Relaxed surfaces of PrFeGe2O7 (P21/c)

Miller indices refer to the conventional cell with roughly a = 7.4 Å, b = 6.7 Å, c = 13.2 Å, beta = 117.4°. A slab's termination, or an adsorbate's site, needn't be the most stable one. Unless it was free, the lattice is the bulk crystal's, which may come from another functional.

A (001) slab with OH added as an adsorbate (Fe8Ge16HO57Pr8, net moment 3 μB), relaxed in r2SCAN+U with the first 28 atoms held:
90
Lattice="9.8665 0 0 -0.8907 9.8262 0 0 0 26.7425" pbc="T T F"
O 3.945 3.704 5.966
O 8.432 8.618 5.966
Fe 2.256 2.871 6.458
Fe 6.744 7.784 6.459
O 1.71 0.982 6.557
O 6.197 5.895 6.559
O 0.668 3.59 6.666
O 5.156 8.503 6.667
Ge 4.832 4.878 6.866
Ge -0.546 9.791 6.865
O 8.915 1.056 7.586
O 3.535 5.97 7.586
O 5.357 3.954 8.354
O -0.019 8.865 8.351
O 2.609 3.373 8.509
O 7.096 8.285 8.509
Ge 7.877 0.215 8.769
Pr 0.095 3.014 8.814
Ge 2.498 5.128 8.768
Pr 4.581 7.927 8.814
O 6.205 0.532 8.941
O 0.827 5.445 8.941
O 8.158 4.431 9.181
O 2.779 9.344 9.184
Pr 4.308 1.886 9.572
Ge 6.495 4.43 9.63
Pr 8.795 6.799 9.571
Ge 1.116 9.344 9.629
O 1.869 1.216 10.121
O 6.353 6.125 10.124
O 8.761 0.902 10.158
O 3.368 5.818 10.172
O 6.035 3.117 10.68
O 0.66 8.026 10.679
O 0.202 3.198 11.442
O 3.117 3.36 11.416
O 4.691 8.101 11.409
O 7.607 8.27 11.414
Ge 8.824 0.127 11.773
O 4.872 0.988 11.782
Ge 3.435 5.039 11.784
O -0.496 5.916 11.772
Fe 1.654 2.048 11.901
Fe 6.151 6.974 11.885
Fe 6.364 2.271 12.356
Fe 0.99 7.198 12.372
Ge 3.808 9.207 12.448
O 0.523 0.465 12.458
Ge 9.181 4.319 12.458
O 4.998 5.385 12.489
O 7.61 0.907 12.773
O 7.546 3.822 12.843
O 2.246 5.821 12.827
O 2.171 8.732 12.829
O 2.528 1.831 13.598
O 7.038 6.671 13.562
O 4.63 9.157 14.04
O 5.503 2.412 14.126
O 0.084 4.379 14.077
O 0.144 7.292 14.161
Ge 3.802 2.389 14.641
Ge 8.292 7.28 14.617
Pr 5.958 4.876 14.689
Pr 0.555 9.821 14.744
O 8.078 8.945 14.968
O 3.631 4.044 15.113
O -0.101 1.783 15.18
Pr 7.465 0.819 15.344
Ge 9.341 3.408 15.45
Pr 2.056 5.741 15.365
O 4.421 6.608 15.394
Ge 4.032 8.274 15.471
O 2.267 8.245 15.685
O 7.59 3.355 15.752
O 3.511 1.189 15.91
O 7.927 6.129 15.925
O 0.256 4.495 16.641
O 4.816 9.391 16.604
O 0.33 9.471 17.098
Ge 4.492 0.715 17.372
Ge 8.889 5.632 17.41
O 8.059 1.365 17.518
H -0.543 9.379 17.5
Fe 1.514 8.077 17.592
O 5.354 2.165 17.738
O 2.407 6.672 17.653
Fe 7.183 2.862 17.795
O -0.137 7.064 17.848
O 7.823 4.619 18.3
O 2.665 9.422 18.297

A (001) slab with OH added as an adsorbate (Fe8Ge16HO57Pr8, net moment 1 μB), relaxed in r2SCAN+U with the first 28 atoms held:
90
Lattice="9.8665 0 0 -0.8907 9.8262 0 0 0 26.7425" pbc="T T F"
O 3.945 3.704 5.966
O 8.432 8.618 5.966
Fe 2.256 2.871 6.458
Fe 6.744 7.784 6.459
O 1.71 0.982 6.557
O 6.197 5.895 6.559
O 0.668 3.59 6.666
O 5.156 8.503 6.667
Ge 4.832 4.878 6.866
Ge -0.546 9.791 6.865
O 8.915 1.056 7.586
O 3.535 5.97 7.586
O 5.357 3.954 8.354
O -0.019 8.865 8.351
O 2.609 3.373 8.509
O 7.096 8.285 8.509
Ge 7.877 0.215 8.769
Pr 0.095 3.014 8.814
Ge 2.498 5.128 8.768
Pr 4.581 7.927 8.814
O 6.205 0.532 8.941
O 0.827 5.445 8.941
O 8.158 4.431 9.181
O 2.779 9.344 9.184
Pr 4.308 1.886 9.572
Ge 6.495 4.43 9.63
Pr 8.795 6.799 9.571
Ge 1.116 9.344 9.629
O 1.87 1.217 10.12
O 6.353 6.124 10.126
O 8.76 0.901 10.159
O 3.37 5.819 10.171
O 6.035 3.119 10.681
O 0.654 8.025 10.675
O 0.202 3.2 11.446
O 3.117 3.362 11.413
O 4.696 8.102 11.407
O 7.607 8.27 11.422
Ge 8.822 0.128 11.775
O 4.877 0.993 11.779
Ge 3.436 5.04 11.782
O -0.496 5.915 11.772
Fe 1.656 2.052 11.899
Fe 6.152 6.973 11.888
Fe 6.362 2.273 12.358
Fe 0.99 7.201 12.367
Ge 3.81 9.21 12.442
O 0.522 0.471 12.455
Ge 9.179 4.321 12.462
O 4.998 5.384 12.491
O 7.61 0.911 12.776
O 7.545 3.821 12.849
O 2.246 5.824 12.823
O 2.166 8.743 12.798
O 2.531 1.837 13.597
O 7.041 6.66 13.566
O 4.627 9.16 14.036
O 5.504 2.407 14.135
O 0.08 4.383 14.083
O 0.139 7.294 14.154
Ge 3.803 2.386 14.65
Ge 8.29 7.286 14.613
Pr 5.956 4.877 14.695
Pr 0.555 9.822 14.724
O 8.07 8.956 14.939
O 3.637 4.042 15.117
O -0.103 1.788 15.194
Pr 7.454 0.819 15.346
Pr 2.066 5.745 15.358
O 4.428 6.611 15.387
Ge 9.339 3.415 15.458
Ge 4.011 8.274 15.459
O 2.253 8.239 15.631
O 7.588 3.361 15.763
O 3.498 1.19 15.92
O 7.94 6.157 15.947
O 0.252 4.513 16.647
O 4.791 9.386 16.604
O 0.29 9.46 17.074
Ge 4.475 0.706 17.383
Ge 8.887 5.636 17.429
O 8.061 1.361 17.523
H -0.564 9.494 17.523
O 2.396 6.675 17.63
Fe 1.458 8.077 17.643
O 5.351 2.153 17.743
Fe 7.179 2.857 17.8
O -0.154 7.056 17.953
O 7.818 4.616 18.307
O 2.642 9.43 18.324

A (001) slab with O added as an adsorbate (Fe8Ge16O57Pr8), relaxed in r2SCAN+U with the first 28 atoms held:
89
Lattice="9.8665 0 0 -0.8907 9.8262 0 0 0 26.7425" pbc="T T F"
O 3.945 3.704 5.966
O 8.432 8.618 5.966
Fe 2.256 2.871 6.458
Fe 6.744 7.784 6.459
O 1.71 0.982 6.557
O 6.197 5.895 6.559
O 0.668 3.59 6.666
O 5.156 8.503 6.667
Ge 4.832 4.878 6.866
Ge -0.546 9.791 6.865
O 8.915 1.056 7.586
O 3.535 5.97 7.586
O 5.357 3.954 8.354
O -0.019 8.865 8.351
O 2.609 3.373 8.509
O 7.096 8.285 8.509
Ge 7.877 0.215 8.769
Pr 0.095 3.014 8.814
Ge 2.498 5.128 8.768
Pr 4.581 7.927 8.814
O 6.205 0.532 8.941
O 0.827 5.445 8.941
O 8.158 4.431 9.181
O 2.779 9.344 9.184
Pr 4.308 1.886 9.572
Ge 6.495 4.43 9.63
Pr 8.795 6.799 9.571
Ge 1.116 9.344 9.629
O 1.858 1.219 10.103
O 6.352 6.13 10.118
O 8.751 0.905 10.166
O 3.384 5.826 10.156
O 6.04 3.105 10.673
O 0.654 8.034 10.675
O 0.188 3.2 11.418
O 3.12 3.362 11.391
O 7.607 8.273 11.411
O 4.68 8.1 11.511
Ge 8.812 0.129 11.779
O 4.89 0.963 11.826
Ge 3.454 5.039 11.761
O -0.508 5.916 11.766
Fe 1.646 2.065 11.86
Fe 6.149 6.976 11.892
Fe 0.992 7.207 12.344
Fe 6.359 2.256 12.361
Ge 9.167 4.317 12.444
O 0.52 0.468 12.46
O 5.025 5.356 12.453
Ge 3.828 9.206 12.593
O 7.621 0.902 12.812
O 7.534 3.83 12.829
O 2.234 5.818 12.761
O 2.153 8.735 12.867
O 2.539 1.797 13.524
O 7.036 6.716 13.582
O 0.101 4.334 14.049
O 5.506 2.431 14.133
O 0.133 7.316 14.116
O 4.539 9.221 14.228
Ge 3.786 2.419 14.57
Ge 8.296 7.322 14.621
Pr 5.933 4.904 14.67
Pr 0.587 9.825 14.668
O 3.6 4.087 14.954
O 8.146 8.98 15.054
Pr 2.04 5.78 15.232
O 4.359 6.652 15.152
O -0.039 1.767 15.292
Pr 7.439 0.826 15.408
Ge 9.377 3.404 15.461
O 7.621 3.391 15.732
Ge 3.99 8.243 15.74
O 2.172 8.268 15.788
O 3.395 1.314 15.893
O 7.967 6.192 15.947
O 0.306 4.523 16.609
O 4.724 9.595 16.699
Ge 4.389 0.938 17.373
Ge 8.99 5.705 17.378
O 2.832 6.326 17.549
O 7.963 1.463 17.567
O 3.786 7.428 17.624
O 5.276 2.397 17.676
O 0.128 7.079 17.714
Fe 7.15 3.003 17.77
Fe 1.858 8.01 17.778
O 7.919 4.723 18.3
O 2.346 9.821 18.263

A (001) slab with O added as an adsorbate (Fe8Ge16O57Pr8, net moment 2 μB), relaxed in r2SCAN+U with the first 28 atoms held:
89
Lattice="9.8665 0 0 -0.8907 9.8262 0 0 0 26.7425" pbc="T T F"
O 3.945 3.704 5.966
O 8.432 8.618 5.966
Fe 2.256 2.871 6.458
Fe 6.744 7.784 6.459
O 1.71 0.982 6.557
O 6.197 5.895 6.559
O 0.668 3.59 6.666
O 5.156 8.503 6.667
Ge 4.832 4.878 6.866
Ge -0.546 9.791 6.865
O 8.915 1.056 7.586
O 3.535 5.97 7.586
O 5.357 3.954 8.354
O -0.019 8.865 8.351
O 2.609 3.373 8.509
O 7.096 8.285 8.509
Ge 7.877 0.215 8.769
Pr 0.095 3.014 8.814
Ge 2.498 5.128 8.768
Pr 4.581 7.927 8.814
O 6.205 0.532 8.941
O 0.827 5.445 8.941
O 8.158 4.431 9.181
O 2.779 9.344 9.184
Pr 4.308 1.886 9.572
Ge 6.495 4.43 9.63
Pr 8.795 6.799 9.571
Ge 1.116 9.344 9.629
O 1.873 1.208 10.147
O 6.354 6.133 10.113
O 8.755 0.909 10.167
O 3.379 5.806 10.166
O 6.007 3.106 10.652
O 0.649 8.045 10.692
O 0.244 3.187 11.379
O 7.602 8.286 11.409
O 3.123 3.362 11.462
O 4.673 8.115 11.478
Ge 8.819 0.136 11.778
O 4.88 0.996 11.775
Ge 3.435 5.054 11.792
O -0.455 5.921 11.777
Fe 1.686 2.059 11.915
Fe 6.138 6.972 11.888
Fe 6.371 2.314 12.339
Ge 9.23 4.302 12.413
Fe 0.977 7.208 12.382
O 0.498 0.491 12.521
O 5.013 5.388 12.456
Ge 3.788 9.242 12.494
O 7.548 3.901 12.617
O 7.618 0.93 12.801
O 2.26 5.88 12.8
O 2.146 8.758 12.873
O 2.56 1.738 13.629
O 7.008 6.759 13.58
O 0.263 4.198 13.976
O 5.494 2.385 14.109
O 4.542 9.301 14.132
O 0.09 7.306 14.181
Ge 3.806 2.402 14.656
Pr 5.96 4.877 14.673
Ge 8.243 7.324 14.661
Pr 0.554 9.795 14.726
O 3.589 4.088 14.897
O 8.082 8.983 15.114
O 7.722 3.28 15.221
Pr 7.392 0.907 15.282
O 4.408 6.72 15.337
Ge 9.426 3.34 15.38
Pr 2.074 5.738 15.386
O 0.003 1.682 15.516
Ge 3.95 8.353 15.538
O 2.187 8.294 15.793
O 7.841 6.129 15.928
O 3.494 1.375 16.082
O 0.154 4.496 16.609
O 4.689 9.507 16.715
O 5.554 3.829 16.836
Ge 8.787 5.591 17.375
O 7.536 1.96 17.506
Ge 4.332 0.728 17.568
O 2.504 6.284 17.579
O -0.215 7.023 17.828
Fe 1.622 7.773 17.828
Fe 6.5 3.141 17.976
O 7.673 4.58 18.311
O 2.304 9.513 18.334
O 5.172 1.941 18.525

A (001) slab with O added as an adsorbate (Fe8Ge16O57Pr8, net moment 2 μB), relaxed in r2SCAN+U with the first 28 atoms held:
89
Lattice="9.8665 0 0 -0.8907 9.8262 0 0 0 26.7425" pbc="T T F"
O 3.945 3.704 5.966
O 8.432 8.618 5.966
Fe 2.256 2.871 6.458
Fe 6.744 7.784 6.459
O 1.71 0.982 6.557
O 6.197 5.895 6.559
O 0.668 3.59 6.666
O 5.156 8.503 6.667
Ge 4.832 4.878 6.866
Ge -0.546 9.791 6.865
O 8.915 1.056 7.586
O 3.535 5.97 7.586
O 5.357 3.954 8.354
O -0.019 8.865 8.351
O 2.609 3.373 8.509
O 7.096 8.285 8.509
Ge 7.877 0.215 8.769
Pr 0.095 3.014 8.814
Ge 2.498 5.128 8.768
Pr 4.581 7.927 8.814
O 6.205 0.532 8.941
O 0.827 5.445 8.941
O 8.158 4.431 9.181
O 2.779 9.344 9.184
Pr 4.308 1.886 9.572
Ge 6.495 4.43 9.63
Pr 8.795 6.799 9.571
Ge 1.116 9.344 9.629
O 1.861 1.214 10.117
O 6.357 6.129 10.12
O 8.746 0.905 10.173
O 3.378 5.821 10.16
O 6.039 3.11 10.676
O 0.657 8.032 10.683
O 0.199 3.192 11.406
O 3.118 3.363 11.41
O 4.687 8.11 11.438
O 7.602 8.275 11.418
Ge 8.813 0.127 11.784
O 4.886 1.002 11.774
Ge 3.441 5.046 11.774
O -0.499 5.907 11.782
Fe 1.658 2.066 11.875
Fe 6.14 6.964 11.895
Fe 6.378 2.285 12.368
Ge 9.189 4.301 12.449
Fe 0.988 7.184 12.364
O 0.512 0.474 12.481
O 5.008 5.38 12.461
Ge 3.804 9.232 12.459
O 7.631 0.914 12.831
O 7.545 3.835 12.812
O 2.241 5.827 12.79
O 2.166 8.744 12.842
O 2.537 1.779 13.555
O 7.008 6.741 13.592
O 0.148 4.247 14.04
O 5.52 2.377 14.149
O 0.117 7.322 14.131
O 4.583 9.271 14.075
Ge 3.803 2.369 14.6
Ge 8.281 7.308 14.634
Pr 5.94 4.9 14.729
Pr 0.578 9.791 14.676
O 3.623 4.028 14.998
O 8.117 8.961 15.107
O 4.408 6.683 15.231
Pr 7.445 0.835 15.388
O -0.049 1.699 15.401
Pr 2.108 5.717 15.396
Ge 9.402 3.36 15.461
Ge 3.968 8.312 15.451
O 7.644 3.316 15.64
O 2.216 8.264 15.742
O 3.425 1.196 15.884
O 7.958 6.113 15.908
O 0.288 4.491 16.612
O 4.737 9.41 16.644
O 5.734 4.56 17.211
Ge 4.385 0.729 17.366
Ge 8.956 5.658 17.363
Fe 6.869 3.165 17.629
O 2.62 6.319 17.556
O 7.792 1.749 17.665
O 5.21 2.212 17.703
O -0.064 7.119 17.714
Fe 1.764 7.824 17.794
O 7.976 4.589 18.305
O 2.425 9.581 18.29

A (001) slab with O added as an adsorbate (Fe8Ge16O57Pr8, net moment 2 μB), relaxed in r2SCAN+U with the first 28 atoms held:
89
Lattice="9.8665 0 0 -0.8907 9.8262 0 0 0 26.7425" pbc="T T F"
O 3.945 3.704 5.966
O 8.432 8.618 5.966
Fe 2.256 2.871 6.458
Fe 6.744 7.784 6.459
O 1.71 0.982 6.557
O 6.197 5.895 6.559
O 0.668 3.59 6.666
O 5.156 8.503 6.667
Ge 4.832 4.878 6.866
Ge -0.546 9.791 6.865
O 8.915 1.056 7.586
O 3.535 5.97 7.586
O 5.357 3.954 8.354
O -0.019 8.865 8.351
O 2.609 3.373 8.509
O 7.096 8.285 8.509
Ge 7.877 0.215 8.769
Pr 0.095 3.014 8.814
Ge 2.498 5.128 8.768
Pr 4.581 7.927 8.814
O 6.205 0.532 8.941
O 0.827 5.445 8.941
O 8.158 4.431 9.181
O 2.779 9.344 9.184
Pr 4.308 1.886 9.572
Ge 6.495 4.43 9.63
Pr 8.795 6.799 9.571
Ge 1.116 9.344 9.629
O 1.864 1.211 10.129
O 6.358 6.131 10.114
O 8.751 0.905 10.171
O 3.379 5.809 10.162
O 6.039 3.111 10.675
O 0.651 8.034 10.682
O 0.21 3.185 11.409
O 3.119 3.353 11.429
O 4.686 8.117 11.434
O 7.607 8.274 11.413
Ge 8.816 0.126 11.782
O 4.882 1.006 11.772
Ge 3.44 5.04 11.781
O -0.502 5.9 11.786
Fe 1.669 2.058 11.892
Fe 6.135 6.963 11.889
Fe 6.373 2.288 12.365
Ge 9.195 4.291 12.448
O 5.011 5.383 12.448
Fe 0.984 7.188 12.36
O 0.506 0.479 12.502
Ge 3.797 9.234 12.453
O 7.625 0.91 12.82
O 7.553 3.824 12.814
O 2.231 5.83 12.778
O 2.162 8.739 12.84
O 2.558 1.731 13.575
O 7.005 6.747 13.583
O 0.16 4.22 14.04
O 0.116 7.326 14.131
O 4.57 9.285 14.073
O 5.531 2.369 14.158
Ge 3.811 2.374 14.607
Ge 8.276 7.313 14.621
Pr 5.935 4.9 14.73
Pr 0.57 9.791 14.704
O 3.585 4.049 14.878
O 8.108 8.969 15.086
O 4.386 6.69 15.201
Pr 7.415 0.828 15.347
Pr 2.097 5.724 15.372
Ge 3.954 8.317 15.445
O -0.059 1.694 15.479
Ge 9.408 3.365 15.476
O 7.657 3.306 15.657
O 2.205 8.288 15.744
O 7.96 6.121 15.895
O 3.472 1.282 15.972
O 0.28 4.512 16.618
O 4.733 9.4 16.636
O 5.633 4.419 17.036
Ge 4.411 0.704 17.43
Ge 8.936 5.678 17.36
O 2.605 6.308 17.533
Fe 6.766 3.324 17.598
O 7.65 1.681 17.697
O -0.088 7.134 17.734
Fe 1.75 7.808 17.802
O 5.394 1.985 18.034
O 7.974 4.587 18.303
O 2.416 9.551 18.304

A (001) slab with O2H added as an adsorbate (Fe8Ge16HO58Pr8, net moment 1 μB), relaxed in r2SCAN+U with the first 28 atoms held:
91
Lattice="9.8665 0 0 -0.8907 9.8262 0 0 0 26.7425" pbc="T T F"
O 3.945 3.704 5.966
O 8.432 8.618 5.966
Fe 2.256 2.871 6.458
Fe 6.744 7.784 6.459
O 1.71 0.982 6.557
O 6.197 5.895 6.559
O 0.668 3.59 6.666
O 5.156 8.503 6.667
Ge 4.832 4.878 6.866
Ge -0.546 9.791 6.865
O 8.915 1.056 7.586
O 3.535 5.97 7.586
O 5.357 3.954 8.354
O -0.019 8.865 8.351
O 2.609 3.373 8.509
O 7.096 8.285 8.509
Ge 7.877 0.215 8.769
Pr 0.095 3.014 8.814
Ge 2.498 5.128 8.768
Pr 4.581 7.927 8.814
O 6.205 0.532 8.941
O 0.827 5.445 8.941
O 8.158 4.431 9.181
O 2.779 9.344 9.184
Pr 4.308 1.886 9.572
Ge 6.495 4.43 9.63
Pr 8.795 6.799 9.571
Ge 1.116 9.344 9.629
O 1.864 1.215 10.121
O 6.353 6.129 10.117
O 8.745 0.908 10.172
O 3.378 5.817 10.164
O 6.03 3.106 10.666
O 0.655 8.034 10.684
O 0.205 3.194 11.4
O 3.118 3.365 11.42
O 4.672 8.102 11.439
O 7.597 8.284 11.416
Ge 8.813 0.136 11.788
O 4.886 0.993 11.774
Ge 3.441 5.048 11.78
O -0.48 5.913 11.774
Fe 1.659 2.068 11.882
Fe 6.138 6.974 11.883
Fe 6.379 2.28 12.353
Ge 9.197 4.308 12.44
Fe 0.987 7.19 12.372
O 0.514 0.479 12.483
O 5.013 5.371 12.47
Ge 3.798 9.226 12.465
O 7.535 3.868 12.747
O 7.633 0.926 12.831
O 2.257 5.84 12.809
O 2.153 8.757 12.842
O 2.525 1.807 13.579
O 7.005 6.736 13.569
O 0.162 4.253 14.028
O 5.506 2.376 14.121
O 0.099 7.329 14.133
O 4.581 9.238 14.079
Ge 3.804 2.374 14.618
Ge 8.258 7.332 14.624
Pr 5.986 4.869 14.675
Pr 0.566 9.798 14.684
O 3.673 4.026 15.081
O 8.095 8.987 15.08
O 4.444 6.645 15.305
Pr 7.424 0.894 15.414
O -0.029 1.71 15.396
Ge 9.37 3.363 15.438
Pr 2.095 5.692 15.405
O 7.634 3.306 15.517
Ge 3.985 8.281 15.466
O 2.224 8.232 15.735
O 3.441 1.201 15.905
O 7.902 6.133 15.886
O 0.227 4.494 16.617
O 4.733 9.394 16.654
Ge 8.874 5.646 17.348
Ge 4.389 0.713 17.382
O 2.585 6.29 17.572
O 8.037 1.627 17.666
O -0.113 7.098 17.704
O 5.296 2.136 17.761
Fe 1.721 7.803 17.775
O 7.774 4.636 18.212
Fe 7.073 2.833 18.332
O 2.407 9.557 18.282
O 7.05 2.274 20.092
H 5.258 2.879 20.147
O 6.118 3.335 20.222

A (001) slab with O2H added as an adsorbate (Fe8Ge16HO58Pr8, net moment 3 μB), relaxed in r2SCAN+U with the first 28 atoms held:
91
Lattice="9.8665 0 0 -0.8907 9.8262 0 0 0 26.7425" pbc="T T F"
O 3.945 3.704 5.966
O 8.432 8.618 5.966
Fe 2.256 2.871 6.458
Fe 6.744 7.784 6.459
O 1.71 0.982 6.557
O 6.197 5.895 6.559
O 0.668 3.59 6.666
O 5.156 8.503 6.667
Ge 4.832 4.878 6.866
Ge -0.546 9.791 6.865
O 8.915 1.056 7.586
O 3.535 5.97 7.586
O 5.357 3.954 8.354
O -0.019 8.865 8.351
O 2.609 3.373 8.509
O 7.096 8.285 8.509
Ge 7.877 0.215 8.769
Pr 0.095 3.014 8.814
Ge 2.498 5.128 8.768
Pr 4.581 7.927 8.814
O 6.205 0.532 8.941
O 0.827 5.445 8.941
O 8.158 4.431 9.181
O 2.779 9.344 9.184
Pr 4.308 1.886 9.572
Ge 6.495 4.43 9.63
Pr 8.795 6.799 9.571
Ge 1.116 9.344 9.629
O 1.864 1.215 10.12
O 6.353 6.129 10.117
O 8.752 0.906 10.168
O 3.378 5.819 10.163
O 6.038 3.11 10.673
O 0.655 8.031 10.681
O 0.194 3.193 11.418
O 3.116 3.365 11.412
O 4.672 8.104 11.431
O 7.599 8.281 11.412
Ge 8.815 0.134 11.783
O 4.879 0.996 11.775
Ge 3.441 5.047 11.778
O -0.493 5.907 11.778
Fe 1.657 2.068 11.882
Fe 6.137 6.975 11.882
Fe 6.373 2.274 12.357
Fe 0.986 7.189 12.369
O 0.516 0.476 12.481
Ge 9.188 4.307 12.458
O 5.013 5.371 12.47
Ge 3.796 9.225 12.46
O 7.628 0.921 12.816
O 7.536 3.846 12.81
O 2.251 5.833 12.805
O 2.152 8.756 12.835
O 2.525 1.814 13.574
O 7.007 6.731 13.565
O 5.514 2.375 14.131
O 0.13 4.274 14.056
O 0.102 7.338 14.123
O 4.586 9.231 14.069
Ge 3.806 2.373 14.619
Ge 8.261 7.336 14.612
Pr 5.984 4.872 14.683
Pr 0.565 9.803 14.683
O 3.673 4.027 15.074
O 8.096 8.99 15.067
O 4.453 6.644 15.295
Pr 7.417 0.879 15.415
O -0.049 1.726 15.387
Pr 2.098 5.697 15.404
Ge 9.359 3.377 15.472
Ge 3.987 8.279 15.457
O 7.619 3.334 15.678
O 2.229 8.231 15.723
O 3.435 1.188 15.89
O 7.915 6.143 15.881
O 0.248 4.506 16.632
O 4.734 9.39 16.644
Ge 8.908 5.689 17.337
Ge 4.4 0.72 17.369
O 2.604 6.291 17.564
O 7.857 1.54 17.66
O 5.256 2.178 17.718
O -0.082 7.147 17.657
Fe 1.755 7.813 17.773
Fe 7.074 2.969 18.082
O 7.845 4.69 18.256
O 2.422 9.565 18.274
H 4.841 2.981 19.624
O 6.67 2.917 19.909
O 5.486 3.582 20.055

A (001) slab with O2H added as an adsorbate (Fe8Ge16HO58Pr8, net moment 1 μB), relaxed in r2SCAN+U with the first 28 atoms held:
91
Lattice="9.8665 0 0 -0.8907 9.8262 0 0 0 26.7425" pbc="T T F"
O 3.945 3.704 5.966
O 8.432 8.618 5.966
Fe 2.256 2.871 6.458
Fe 6.744 7.784 6.459
O 1.71 0.982 6.557
O 6.197 5.895 6.559
O 0.668 3.59 6.666
O 5.156 8.503 6.667
Ge 4.832 4.878 6.866
Ge -0.546 9.791 6.865
O 8.915 1.056 7.586
O 3.535 5.97 7.586
O 5.357 3.954 8.354
O -0.019 8.865 8.351
O 2.609 3.373 8.509
O 7.096 8.285 8.509
Ge 7.877 0.215 8.769
Pr 0.095 3.014 8.814
Ge 2.498 5.128 8.768
Pr 4.581 7.927 8.814
O 6.205 0.532 8.941
O 0.827 5.445 8.941
O 8.158 4.431 9.181
O 2.779 9.344 9.184
Pr 4.308 1.886 9.572
Ge 6.495 4.43 9.63
Pr 8.795 6.799 9.571
Ge 1.116 9.344 9.629
O 1.862 1.216 10.116
O 6.352 6.129 10.115
O 8.754 0.908 10.164
O 3.373 5.821 10.166
O 6.039 3.113 10.68
O 0.661 8.026 10.678
O 0.186 3.191 11.433
O 3.112 3.365 11.409
O 4.677 8.108 11.436
O 7.601 8.28 11.403
Ge 8.818 0.133 11.778
O 4.878 0.994 11.778
Ge 3.436 5.044 11.78
O -0.501 5.907 11.774
Fe 1.651 2.063 11.881
Fe 6.143 6.982 11.877
Fe 6.367 2.269 12.366
Fe 0.994 7.18 12.361
O 0.522 0.461 12.47
Ge 9.174 4.311 12.461
O 5.008 5.382 12.466
Ge 3.8 9.225 12.47
O 7.625 0.91 12.808
O 7.531 3.838 12.837
O 2.246 5.823 12.812
O 2.156 8.748 12.839
O 2.523 1.809 13.564
O 7.018 6.728 13.561
O 5.493 2.415 14.124
O 0.091 4.318 14.073
O 0.129 7.302 14.127
O 4.582 9.236 14.081
Ge 3.786 2.406 14.609
Ge 8.289 7.294 14.612
Pr 5.94 4.897 14.669
Pr 0.587 9.791 14.683
O 3.625 4.063 15.052
O 8.143 8.949 15.066
O -0.052 1.735 15.295
O 4.437 6.667 15.305
Pr 7.461 0.79 15.418
Pr 2.057 5.752 15.427
Ge 9.354 3.371 15.461
Ge 3.967 8.304 15.483
O 7.594 3.33 15.727
O 2.22 8.25 15.748
O 3.428 1.228 15.889
O 7.909 6.11 15.881
O 0.235 4.472 16.651
O 4.72 9.422 16.657
Ge 4.406 0.792 17.368
Ge 8.893 5.67 17.353
O 7.983 1.417 17.576
O 2.68 6.354 17.58
O -0.053 7.114 17.589
O 5.295 2.248 17.673
Fe 7.128 2.94 17.758
Fe 1.75 7.844 17.937
O 7.817 4.692 18.281
O 2.438 9.65 18.294
O 1.859 7.265 19.933
O 0.813 6.55 20.385
H 1.159 6.159 21.209

A (001) slab with O2H added as an adsorbate (Fe8Ge16HO58Pr8, net moment 3 μB), relaxed in r2SCAN+U with the first 28 atoms held:
91
Lattice="9.8665 0 0 -0.8907 9.8262 0 0 0 26.7425" pbc="T T F"
O 3.945 3.704 5.966
O 8.432 8.618 5.966
Fe 2.256 2.871 6.458
Fe 6.744 7.784 6.459
O 1.71 0.982 6.557
O 6.197 5.895 6.559
O 0.668 3.59 6.666
O 5.156 8.503 6.667
Ge 4.832 4.878 6.866
Ge -0.546 9.791 6.865
O 8.915 1.056 7.586
O 3.535 5.97 7.586
O 5.357 3.954 8.354
O -0.019 8.865 8.351
O 2.609 3.373 8.509
O 7.096 8.285 8.509
Ge 7.877 0.215 8.769
Pr 0.095 3.014 8.814
Ge 2.498 5.128 8.768
Pr 4.581 7.927 8.814
O 6.205 0.532 8.941
O 0.827 5.445 8.941
O 8.158 4.431 9.181
O 2.779 9.344 9.184
Pr 4.308 1.886 9.572
Ge 6.495 4.43 9.63
Pr 8.795 6.799 9.571
Ge 1.116 9.344 9.629
O 1.864 1.215 10.119
O 6.353 6.127 10.123
O 8.755 0.903 10.166
O 3.372 5.817 10.17
O 6.038 3.113 10.681
O 0.663 8.024 10.669
O 0.188 3.182 11.446
O 3.117 3.358 11.41
O 4.687 8.102 11.437
O 7.605 8.275 11.41
Ge 8.818 0.13 11.781
O 4.879 0.987 11.782
Ge 3.441 5.036 11.782
O -0.502 5.893 11.757
Fe 1.656 2.057 11.89
Fe 6.153 6.976 11.891
Fe 0.994 7.173 12.334
Fe 6.36 2.269 12.372
O 0.527 0.452 12.466
Ge 9.169 4.307 12.463
O 5.006 5.38 12.479
Ge 3.81 9.217 12.472
O 7.624 0.911 12.809
O 7.528 3.833 12.838
O 2.239 5.81 12.809
O 2.17 8.731 12.847
O 2.523 1.809 13.577
O 7.021 6.721 13.583
O 5.481 2.422 14.129
O 0.076 4.338 14.083
O 0.12 7.321 14.059
O 4.604 9.213 14.08
Ge 3.776 2.41 14.636
Ge 8.305 7.279 14.637
Pr 5.94 4.886 14.683
Pr 0.584 9.777 14.675
O 3.601 4.064 15.084
O 8.143 8.937 15.077
O -0.052 1.72 15.252
O 4.407 6.638 15.328
Pr 7.471 0.792 15.418
Pr 1.997 5.793 15.366
Ge 9.369 3.354 15.465
Ge 4.005 8.291 15.491
O 7.608 3.325 15.727
O 2.253 8.271 15.763
O 3.443 1.21 15.901
O 7.919 6.09 15.902
O 0.301 4.401 16.662
O 4.764 9.396 16.66
O 0.209 7.058 16.871
Ge 9.012 5.678 17.334
Ge 4.424 0.745 17.375
O 8.046 1.435 17.566
O 2.645 6.496 17.635
O 5.338 2.192 17.678
Fe 1.682 7.84 17.715
Fe 7.176 2.945 17.769
O 7.917 4.704 18.26
O 2.451 9.55 18.264
O 0.908 7.642 19.321
O 0.01 6.51 19.377
H 0.558 5.852 19.831
